Relaxed structures from a DFT study of these cases:
- solid Ho(C5H5)3; molecules joined by long bonds, 8 formula units per primitive cell
- gaseous Ho(C5H5)3; 8 formula units per primitive cell

They can include metastable forms, forms that only their symmetry keeps from distorting, and reference structures, such as a clean host or a free molecule. Many lattices were held, and may come from another functional.

The crystal (Ho(C5H5)3), relaxed in rev-vdW-DF2 with the lattice free:
{"group": "P2_1/c", "cell": {"a": 8.333, "b": 14.051, "c": 19.161, "beta": 90.01}, "sites": [["C", "4e", 0.028, 0.0606, 0.8197], ["C", "4e", 0.0349, 0.6093, 0.0587], ["C", "4e", 0.0407, 0.0344, 0.8905], ["C", "4e", 0.0422, 0.6165, 0.1785], ["C", "4e", 0.0477, 0.0823, 0.3796], ["C", "4e", 0.0917, 0.5744, 0.5732], ["C", "4e", 0.115, 0.6152, 0.6888], ["C", "4e", 0.134, 0.1896, 0.1602], ["C", "4e", 0.1376, 0.2227, 0.6964], ["C", "4e", 0.1748, 0.6607, 0.0787], ["C", "4e", 0.1802, 0.6631, 0.1527], ["C", "4e", 0.1903, 0.6216, 0.6229], ["C", "4e", 0.24, 0.1255, 0.1939], ["C", "4e", 0.2464, 0.2325, 0.7535], ["C", "4e", 0.2493, 0.1629, 0.9907], ["C", "4e", 0.2509, 0.2375, 0.5069], ["C", "4e", 0.27, 0.7098, 0.4106], ["C", "4e", 0.2796, 0.6778, 0.3403], ["C", "4e", 0.3124, 0.1734, 0.2504], ["C", "4e", 0.3424, 0.1494, 0.9299], ["C", "4e", 0.3437, 0.1903, 0.4548], ["C", "4e", 0.3575, 0.5951, 0.8528], ["C", "4e", 0.3819, 0.0536, 0.6709], ["C", "4e", 0.3824, 0.6579, 0.4503], ["C", "4e", 0.3938, 0.6028, 0.3377], ["C", "4e", 0.3989, 0.2401, 0.9077], ["C", "4e", 0.4012, 0.0546, 0.5978], ["C", "4e", 0.4368, 0.5804, 0.9172], ["C", "4e", 0.4594, 0.5913, 0.4053], ["C", "4e", 0.4703, 0.5811, 0.7981], ["H", "4e", 0.0009, 0.0925, 0.4946], ["H", "4e", 0.0089, 0.6079, 0.2331], ["H", "4e", 0.0562, 0.1721, 0.1164], ["H", "4e", 0.0705, 0.1587, 0.6828], ["H", "4e", 0.1104, 0.0394, 0.7785], ["H", "4e", 0.117, 0.5687, 0.5175], ["H", "4e", 0.1377, 0.5078, 0.4127], ["H", "4e", 0.1599, 0.6447, 0.7375], ["H", "4e", 0.1604, 0.0434, 0.3767], ["H", "4e", 0.1767, 0.2024, 0.5462], ["H", "4e", 0.1906, 0.1073, 0.0209], ["H", "4e", 0.1922, 0.734, 0.9301], ["H", "4e", 0.2053, 0.7024, 0.2972], ["H", "4e", 0.232, 0.6143, 0.8461], ["H", "4e", 0.2588, 0.0515, 0.1794], ["H", "4e", 0.2653, 0.6901, 0.0438], ["H", "4e", 0.2719, 0.0344, 0.6979], ["H", "4e", 0.2734, 0.6964, 0.1841], ["H", "4e", 0.2911, 0.1741, 0.7857], ["H", "4e", 0.3027, 0.6577, 0.6115], ["H", "4e", 0.3089, 0.0354, 0.56], ["H", "4e", 0.3651, 0.114, 0.4507], ["H", "4e", 0.3704, 0.0813, 0.9058], ["H", "4e", 0.3838, 0.5868, 0.9689], ["H", "4e", 0.3972, 0.1419, 0.2871], ["H", "4e", 0.4077, 0.667, 0.5056], ["H", "4e", 0.4261, 0.5626, 0.2912], ["H", "4e", 0.4443, 0.5857, 0.7423], ["H", "4e", 0.4471, 0.0413, 0.0793], ["H", "4e", 0.4768, 0.2467, 0.3631], ["Ho", "4e", 0.072, 0.229, 0.8843], ["Ho", "4e", 0.436, 0.2395, 0.636]]}

A free molecule (15 C, 15 H and 1 Ho atoms), relaxed in rev-vdW-DF2:
31
pbc="F F F"
H -1.738 -1.987 -1.954
H -2.007 -2.508 0.684
H -2.283 0.628 -2.343
H -2.716 -0.213 1.916
H -2.894 1.715 0.044
H 3.077 -0.253 -1.121
H 2.808 -0.774 1.517
H 1.327 -1.814 -2.458
H 0.893 -2.656 1.801
H -0.011 -3.3 -0.653
H 1.606 2.449 -1.588
H 2.905 1.585 0.609
H -0.936 3.022 -0.882
H 1.172 1.607 2.672
H -1.204 2.501 1.756
C -2.001 -1.27 -1.179
C -2.142 -1.543 0.202
C -2.279 0.112 -1.384
C -2.507 -0.33 0.853
C -2.622 0.678 -0.133
C 2.377 -0.953 -0.671
C 2.236 -1.226 0.71
C 1.447 -1.771 -1.376
C 1.219 -2.213 0.861
C 0.76 -2.568 -0.43
C 1.174 2.322 -0.595
C 1.862 1.889 0.563
C -0.165 2.633 -0.221
C 0.946 1.88 1.642
C -0.305 2.36 1.16
Ho 0 0 0

A free molecule (15 C, 15 H and 1 Ho atoms), relaxed in rev-vdW-DF2:
31
pbc="F F F"
H 1.172 -2.655 1.669
H 1.447 -0.318 2.992
H -1.417 -2.912 0.978
H -0.967 0.883 3.071
H -2.734 -0.712 1.796
H -2.8 -0.614 -1.726
H -1.065 1.087 -2.9
H -1.465 -2.871 -1.121
H 1.355 -0.117 -2.979
H 1.105 -2.557 -1.854
H -0.093 2.716 1.912
H -0.898 3.136 -0.63
H 2.321 1.514 1.833
H 1.031 2.221 -2.273
H 3.007 1.193 -0.758
C 0.386 -1.919 1.84
C 0.529 -0.69 2.545
C -0.976 -2.059 1.482
C -0.735 -0.061 2.586
C -1.666 -0.898 1.907
C -1.736 -0.791 -1.882
C -0.823 0.1 -2.513
C -1.037 -1.981 -1.569
C 0.443 -0.53 -2.554
C 0.316 -1.812 -1.949
C 0.45 2.423 1.017
C 0.024 2.642 -0.325
C 1.714 1.794 0.976
C 1.046 2.18 -1.187
C 2.074 1.621 -0.392
Ho -0.006 -0.012 0.008
